Relaxed structures from a DFT study of these cases:
- bis(tert-butylimido)bis(dimethylamido)molybdenum adsorbed on a full inhibitor layer of aniline (bound by aniline → C6H6N* + ½ H2; 2.6 per nm²) on bare Mo(110)
- the reaction [C6H5N]H* + Mo(NtBu)2(NMe2)2 → [C6H5N]Mo(NtBu)2(NMe2)* + HNMe2 (Mo(NtBu)2(NMe2)2 = bis(tert-butylimido)bis(dimethylamido)molybdenum) at a full inhibitor layer of aniline (bound by aniline → C6H6N* + ½ H2; 2.6 per nm²) on bare Mo(110)
- the reaction Mo(NtBu)2(NMe2)2 → Mo(NtBu)2(NMe2)* + NMe2* (Mo(NtBu)2(NMe2)2 = bis(tert-butylimido)bis(dimethylamido)molybdenum) at a full inhibitor layer of aniline (bound by aniline → C6H6N* + ½ H2; 2.6 per nm²) on bare Mo(110)
- the reaction Mo(NtBu)2(NMe2)2 → Mo(NtBu)(NMe2)2* + NtBu* (Mo(NtBu)2(NMe2)2 = bis(tert-butylimido)bis(dimethylamido)molybdenum) at a full inhibitor layer of aniline (bound by aniline → C6H6N* + ½ H2; 2.6 per nm²) on bare Mo(110)
- bis(tert-butylimido)bis(dimethylamido)molybdenum adsorbed on a full inhibitor layer of aniline (bound by aniline → C6H6N* + ½ H2; 2.6 per nm²), less one molecule per cell, on bare Mo(110)
- the reaction [C6H6N]* + Mo(NtBu)2(NMe2)2 → NMe2* + [C6H6N]Mo(NtBu)2(NMe2)* (Mo(NtBu)2(NMe2)2 = bis(tert-butylimido)bis(dimethylamido)molybdenum) at a full inhibitor layer of aniline (bound by aniline → C6H6N* + ½ H2; 2.6 per nm²), less one molecule per cell, on bare Mo(110)
- the reaction Mo(NtBu)2(NMe2)2 → Mo(NtBu)2(NMe2)* + NMe2* (Mo(NtBu)2(NMe2)2 = bis(tert-butylimido)bis(dimethylamido)molybdenum) at a full inhibitor layer of aniline (bound by aniline → C6H6N* + ½ H2; 2.6 per nm²), less one molecule per cell, on bare Mo(110)
- the reaction Mo(NtBu)2(NMe2)2 → Mo(NtBu)(NMe2)2* + NtBu* (Mo(NtBu)2(NMe2)2 = bis(tert-butylimido)bis(dimethylamido)molybdenum) at a full inhibitor layer of aniline (bound by aniline → C6H6N* + ½ H2; 2.6 per nm²), less one molecule per cell, on bare Mo(110)

They can include metastable forms and reference structures, such as a clean host or a free molecule. Learned potentials proposed many of the starting structures, and made any amorphous part.

A slab (C30H48Mo89N7), relaxed in r2SCAN+rVV10 with the first 44 atoms held:
174
Lattice="12.9631 0 0 -6.1003 11.8623 0 0 0 30" pbc="T T F"
Mo 6.482 0 6
Mo 9.15 0.539 6
Mo 11.819 1.078 6
Mo 1.525 1.618 6
Mo 4.194 2.157 6
Mo 6.863 2.696 6
Mo 9.532 3.235 6
Mo -0.762 3.774 6
Mo 1.906 4.314 6
Mo 4.575 4.853 6
Mo 7.244 5.392 6
Mo -3.05 5.931 6
Mo -0.381 6.47 6
Mo 2.288 7.01 6
Mo 4.957 7.549 6
Mo 7.625 8.088 6
Mo -2.669 8.627 6
Mo 0 9.166 6
Mo 2.669 9.706 6
Mo 5.338 10.245 6
Mo -4.957 10.784 6
Mo -2.288 11.323 6
Mo 0 0 8.223
Mo 2.669 0.539 8.223
Mo 5.338 1.078 8.223
Mo 8.007 1.618 8.223
Mo 10.676 2.157 8.223
Mo 0.381 2.696 8.223
Mo 3.05 3.235 8.223
Mo 5.719 3.774 8.223
Mo 8.388 4.314 8.223
Mo -1.906 4.853 8.223
Mo 0.763 5.392 8.223
Mo 3.431 5.931 8.223
Mo 6.1 6.47 8.223
Mo 8.769 7.01 8.223
Mo -1.525 7.549 8.223
Mo 1.144 8.088 8.223
Mo 3.813 8.627 8.223
Mo 6.482 9.166 8.223
Mo -3.813 9.706 8.223
Mo -1.144 10.245 8.223
Mo 1.525 10.784 8.223
Mo 4.194 11.323 8.223
Mo 6.496 0.029 10.437
Mo 1.53 1.578 10.415
Mo 6.872 2.7 10.442
Mo 4.573 4.855 10.416
Mo 9.894 5.941 10.408
Mo 4.971 7.51 10.427
Mo 0.002 9.195 10.42
Mo -4.954 10.779 10.426
Mo 9.172 0.535 10.522
Mo 11.809 1.057 10.452
Mo 4.19 2.171 10.465
Mo 9.533 3.239 10.471
Mo -0.776 3.796 10.469
Mo 1.9 4.3 10.467
Mo 7.252 5.393 10.472
Mo -0.374 6.466 10.48
Mo 2.279 6.993 10.458
Mo 7.62 8.1 10.474
Mo -2.681 8.621 10.45
Mo 2.661 9.717 10.479
Mo 5.329 10.23 10.494
Mo -2.28 11.332 10.469
Mo 0.489 2.677 12.542
Mo -1.556 7.568 12.506
Mo -1.134 10.302 12.536
Mo 2.642 0.504 12.582
Mo 3.057 3.258 12.577
Mo 5.64 3.815 12.563
Mo 8.525 4.344 12.585
Mo -1.881 4.854 12.645
Mo 3.358 5.963 12.594
Mo 6.458 9.154 12.574
Mo 1.524 10.79 12.608
Mo 5.31 1.055 12.715
Mo 7.935 1.71 12.731
Mo 10.761 2.108 12.728
Mo 6.172 6.431 12.657
Mo 8.748 7.017 12.666
Mo 1.076 8.157 12.658
Mo 3.891 8.543 12.651
Mo -3.78 9.657 12.668
Mo 6.868 11.82 12.654
Mo 0.75 5.482 12.846
Mo 4.112 11.361 12.79
N -0.69 4.6 14.42
N -3.853 8.317 14.436
N 2.646 10.619 14.423
C -0.624 3.173 14.58
C 7.673 3.37 14.586
H -1.721 8.045 14.623
C 2.501 9.204 14.606
C 0.828 1.142 14.672
C 0.709 2.601 14.7
C 2.275 6.299 14.749
C 3.579 6.979 14.664
C 11.317 0.927 14.839
C 5.202 3.341 14.847
C 6.403 4.095 14.772
H 7.347 5.858 14.828
C 1.09 7.149 14.839
C 3.694 8.425 14.804
C 1.214 8.589 14.842
C 12.639 0.309 14.86
C 6.53 1.223 14.942
C 5.267 1.884 14.899
C 7.765 1.951 14.913
C 11.169 2.367 14.881
H 8.557 3.964 14.877
H 7.053 8.571 14.923
H 1.791 0.734 15.002
N 6.408 5.497 15.067
H 4.413 6.422 15.07
H 1.476 3.191 15.2
H 4.309 3.826 15.228
C -2.643 8.118 15.232
H 0.402 9.199 15.223
H 2.387 11.171 15.241
H 6.542 0.198 15.293
H 10.526 0.341 15.303
H 4.41 1.361 15.31
H -0.939 5.09 15.28
H 0.216 6.748 15.339
H 10.324 2.827 15.377
H 2.267 5.394 15.35
C 8.039 8.518 15.408
H 4.52 8.853 15.355
H 6.658 11.221 15.362
H 8.622 1.573 15.46
H -2.718 7.204 15.842
H -2.457 8.974 15.9
H -4.763 9.443 15.983
H 7.99 7.689 16.133
H 9.748 4.345 16.948
H 6.216 9.917 16.963
Mo 5.984 5.73 17.106
H 4.463 9.838 17.199
H 8.792 2.943 17.452
H 3.728 2.708 17.588
H 5.486 2.878 17.649
N 5.579 7.379 17.57
H 2.321 4.632 17.682
N 4.416 4.69 17.664
H 3.026 6.258 17.74
C 5.428 9.81 17.707
C 9.386 3.785 17.814
N 7.385 5.104 17.943
C 4.55 3.291 18.024
C 3.143 5.236 18.093
H -3.33 6.51 18.248
H 10.249 3.402 18.364
H 5.485 10.661 18.39
C 5.597 8.501 18.484
H 7.761 8.583 18.587
C 8.537 4.698 18.704
H 3.475 8.326 18.909
H 4.515 3.157 19.115
C 9.377 5.908 19.123
H 3.046 5.217 19.188
C 6.909 8.523 19.267
C 4.42 8.333 19.454
H 7.478 3.056 19.642
H -2.661 5.572 19.597
H 8.837 6.538 19.828
C 8.051 3.935 19.941
H 7.002 7.61 19.855
H 6.937 9.381 19.942
H 4.513 7.396 20.005
H 4.403 9.161 20.167
H 8.902 3.609 20.545
H 7.412 4.574 20.552

A slab (C30H48Mo89N7), relaxed in r2SCAN+rVV10 with the first 44 atoms held:
174
Lattice="12.9631 0 0 -6.1003 11.8623 0 0 0 30" pbc="T T F"
Mo 6.482 0 6
Mo 9.15 0.539 6
Mo 11.819 1.078 6
Mo 1.525 1.618 6
Mo 4.194 2.157 6
Mo 6.863 2.696 6
Mo 9.532 3.235 6
Mo -0.762 3.774 6
Mo 1.906 4.314 6
Mo 4.575 4.853 6
Mo 7.244 5.392 6
Mo -3.05 5.931 6
Mo -0.381 6.47 6
Mo 2.288 7.01 6
Mo 4.957 7.549 6
Mo 7.625 8.088 6
Mo -2.669 8.627 6
Mo 0 9.166 6
Mo 2.669 9.706 6
Mo 5.338 10.245 6
Mo -4.957 10.784 6
Mo -2.288 11.323 6
Mo 0 0 8.223
Mo 2.669 0.539 8.223
Mo 5.338 1.078 8.223
Mo 8.007 1.618 8.223
Mo 10.676 2.157 8.223
Mo 0.381 2.696 8.223
Mo 3.05 3.235 8.223
Mo 5.719 3.774 8.223
Mo 8.388 4.314 8.223
Mo -1.906 4.853 8.223
Mo 0.763 5.392 8.223
Mo 3.431 5.931 8.223
Mo 6.1 6.47 8.223
Mo 8.769 7.01 8.223
Mo -1.525 7.549 8.223
Mo 1.144 8.088 8.223
Mo 3.813 8.627 8.223
Mo 6.482 9.166 8.223
Mo -3.813 9.706 8.223
Mo -1.144 10.245 8.223
Mo 1.525 10.784 8.223
Mo 4.194 11.323 8.223
Mo 6.496 0.027 10.434
Mo 1.532 1.579 10.418
Mo 6.865 2.702 10.448
Mo 4.565 4.847 10.409
Mo 9.892 5.939 10.411
Mo 4.971 7.51 10.423
Mo 0.002 9.193 10.422
Mo -4.953 10.78 10.429
Mo 9.172 0.534 10.516
Mo 11.81 1.059 10.452
Mo 4.189 2.171 10.466
Mo 9.529 3.239 10.477
Mo -0.777 3.796 10.471
Mo 1.901 4.301 10.47
Mo 7.255 5.391 10.469
Mo -0.375 6.466 10.485
Mo 2.28 6.993 10.461
Mo 7.628 8.104 10.465
Mo -2.68 8.618 10.453
Mo 2.659 9.716 10.481
Mo 5.33 10.234 10.492
Mo -2.278 11.333 10.47
Mo 0.486 2.675 12.543
Mo -1.555 7.566 12.514
Mo -1.14 10.282 12.535
Mo 2.64 0.497 12.586
Mo 3.064 3.253 12.582
Mo 5.656 3.823 12.58
Mo 8.513 4.348 12.603
Mo -1.889 4.861 12.649
Mo 3.368 5.961 12.594
Mo 6.155 6.453 12.585
Mo 6.46 9.165 12.568
Mo 1.522 10.786 12.604
Mo 5.302 1.046 12.724
Mo 7.927 1.691 12.718
Mo 10.758 2.114 12.73
Mo 8.729 7.019 12.673
Mo 1.083 8.146 12.672
Mo 3.901 8.542 12.654
Mo -3.78 9.661 12.668
Mo 6.869 11.829 12.658
Mo 0.756 5.479 12.845
Mo 4.115 11.372 12.785
N -0.684 4.604 14.416
N -3.95 8.334 14.432
N 2.657 10.617 14.406
C -0.629 3.178 14.582
C 7.627 3.267 14.561
C 2.528 9.202 14.59
C 0.804 1.138 14.709
C 0.698 2.596 14.708
C 3.644 6.999 14.663
H -1.855 7.958 14.714
C 11.288 0.943 14.838
C 6.33 3.924 14.81
C 2.346 6.304 14.75
C 3.74 8.449 14.807
H 6.939 8.698 14.805
C 12.607 0.316 14.875
C 6.577 1.076 14.932
C 5.278 1.669 14.925
C 7.781 1.854 14.896
C 11.155 2.386 14.88
C 5.163 3.119 14.871
H 8.482 3.903 14.86
C 1.151 7.136 14.858
C 1.252 8.574 14.857
H 1.759 0.724 15.048
H 7.126 5.769 14.998
H 4.486 6.447 15.062
H 1.472 3.19 15.189
H 4.247 3.58 15.235
H 0.435 9.174 15.244
H 2.423 11.164 15.235
H 6.64 0.049 15.269
H 10.494 0.365 15.306
H -0.935 5.099 15.273
N 6.307 5.238 15.323
H 2.361 5.391 15.34
C -2.782 8.13 15.29
C 7.892 8.56 15.343
H 4.46 1.106 15.362
H 8.658 1.511 15.432
H 10.319 2.858 15.385
H 0.287 6.721 15.363
H 4.53 8.895 15.403
H 6.605 11.221 15.374
H -2.929 7.261 15.95
H -2.58 9.016 15.913
H 7.731 7.709 16.019
H 8.069 9.454 15.959
H 9.048 3.175 17.29
Mo 5.747 5.271 17.275
H 2.469 3.251 17.373
H 6.367 9.5 17.443
H 4.164 2.759 17.56
N 3.839 4.837 17.57
H 1.869 5.57 17.572
H 7.197 1.513 17.721
H 3.127 6.812 17.657
C 3.417 3.483 17.881
N 5.981 6.894 17.897
C 2.853 5.814 17.996
N 6.691 4.066 18.116
H 8.405 8.114 18.137
C 9.019 3.486 18.335
H 4.824 9.257 18.271
H 9.303 4.54 18.39
C 5.909 9.251 18.4
C 7.2 1.811 18.771
H 9.746 2.895 18.897
C 7.608 3.284 18.897
C 6.377 7.872 18.881
H 3.249 3.355 18.961
H 2.746 5.822 19.091
C 7.898 7.854 19.066
H 6.18 10.022 19.125
H 6.197 1.659 19.176
H 7.897 1.173 19.32
H 8.225 6.858 19.37
H 8.196 8.571 19.835
H 4.605 7.521 20.078
C 5.689 7.524 20.206
C 7.549 3.726 20.362
H 7.847 4.772 20.456
H 5.999 6.533 20.542
H 6.534 3.621 20.748
H 8.22 3.118 20.973
H 5.948 8.255 20.975

A slab (C18H18Mo88N3), relaxed in r2SCAN+rVV10 with the first 44 atoms held:
127
Lattice="12.9631 0 0 -6.1003 11.8623 0 0 0 22.5" pbc="T T F"
Mo 6.482 0 6
Mo 9.15 0.539 6
Mo 11.819 1.078 6
Mo 1.525 1.618 6
Mo 4.194 2.157 6
Mo 6.863 2.696 6
Mo 9.532 3.235 6
Mo -0.762 3.774 6
Mo 1.906 4.314 6
Mo 4.575 4.853 6
Mo 7.244 5.392 6
Mo -3.05 5.931 6
Mo -0.381 6.47 6
Mo 2.288 7.01 6
Mo 4.957 7.549 6
Mo 7.625 8.088 6
Mo -2.669 8.627 6
Mo 0 9.166 6
Mo 2.669 9.706 6
Mo 5.338 10.245 6
Mo -4.957 10.784 6
Mo -2.288 11.323 6
Mo 0 0 8.223
Mo 2.669 0.539 8.223
Mo 5.338 1.078 8.223
Mo 8.007 1.618 8.223
Mo 10.676 2.157 8.223
Mo 0.381 2.696 8.223
Mo 3.05 3.235 8.223
Mo 5.719 3.774 8.223
Mo 8.388 4.314 8.223
Mo -1.906 4.853 8.223
Mo 0.763 5.392 8.223
Mo 3.431 5.931 8.223
Mo 6.1 6.47 8.223
Mo 8.769 7.01 8.223
Mo -1.525 7.549 8.223
Mo 1.144 8.088 8.223
Mo 3.813 8.627 8.223
Mo 6.482 9.166 8.223
Mo -3.813 9.706 8.223
Mo -1.144 10.245 8.223
Mo 1.525 10.784 8.223
Mo 4.194 11.323 8.223
Mo 6.497 0.026 10.439
Mo 1.535 1.579 10.418
Mo 4.57 4.855 10.421
Mo 9.895 5.951 10.405
Mo 4.968 7.524 10.427
Mo 7.611 8.099 10.443
Mo -2.669 8.625 10.443
Mo -0.004 9.193 10.433
Mo -4.955 10.765 10.434
Mo 9.174 0.535 10.512
Mo 11.813 1.056 10.452
Mo 4.2 2.181 10.468
Mo 6.858 2.702 10.47
Mo 9.536 3.234 10.48
Mo -0.77 3.794 10.469
Mo 1.901 4.297 10.47
Mo 7.245 5.389 10.471
Mo -0.371 6.466 10.481
Mo 2.277 6.992 10.459
Mo 2.657 9.716 10.481
Mo 5.322 10.232 10.485
Mo -2.272 11.334 10.474
Mo 0.493 2.671 12.546
Mo -1.588 7.563 12.548
Mo 2.643 0.51 12.58
Mo 3.078 3.248 12.59
Mo 5.671 3.855 12.646
Mo 8.549 4.314 12.578
Mo 3.345 5.972 12.595
Mo 6.182 6.467 12.598
Mo 8.792 6.987 12.584
Mo 3.901 8.54 12.649
Mo 6.495 9.151 12.6
Mo -3.851 9.672 12.575
Mo -1.171 10.257 12.552
Mo 1.524 10.788 12.603
Mo 5.295 1.036 12.71
Mo 7.932 1.673 12.727
Mo 10.755 2.107 12.736
Mo -1.873 4.882 12.662
Mo 1.072 8.151 12.671
Mo 6.86 11.812 12.663
Mo 0.757 5.487 12.843
Mo 4.12 11.357 12.779
N -0.682 4.599 14.418
N 2.676 10.613 14.398
N 6.091 5.146 14.545
C -0.637 3.173 14.577
C 7.543 3.184 14.61
H 7.045 5.527 14.634
C 2.534 9.201 14.593
C 0.799 1.134 14.691
C 0.691 2.591 14.707
C 3.62 6.986 14.698
C 11.287 0.94 14.845
C 5.051 2.961 14.809
C 6.214 3.788 14.766
C 2.314 6.318 14.775
C 3.73 8.431 14.813
C 12.605 0.31 14.87
C 6.542 0.977 14.935
C 5.22 1.516 14.928
C 7.731 1.783 14.922
C 11.149 2.382 14.887
H 8.372 3.864 14.88
C 1.125 7.159 14.864
C 1.246 8.594 14.851
H 1.756 0.721 15.027
H 4.458 6.414 15.083
H 1.453 3.178 15.212
H 4.127 3.406 15.174
H 0.438 9.202 15.24
H 2.458 11.163 15.227
H 10.496 0.362 15.314
H -0.949 5.093 15.269
H 0.532 11.811 15.264
H 4.44 0.939 15.409
H 10.313 2.85 15.396
H 2.3 5.398 15.354
H 0.249 6.761 15.36
H 4.552 8.885 15.357
H 6.615 11.223 15.38
H 8.612 1.452 15.459
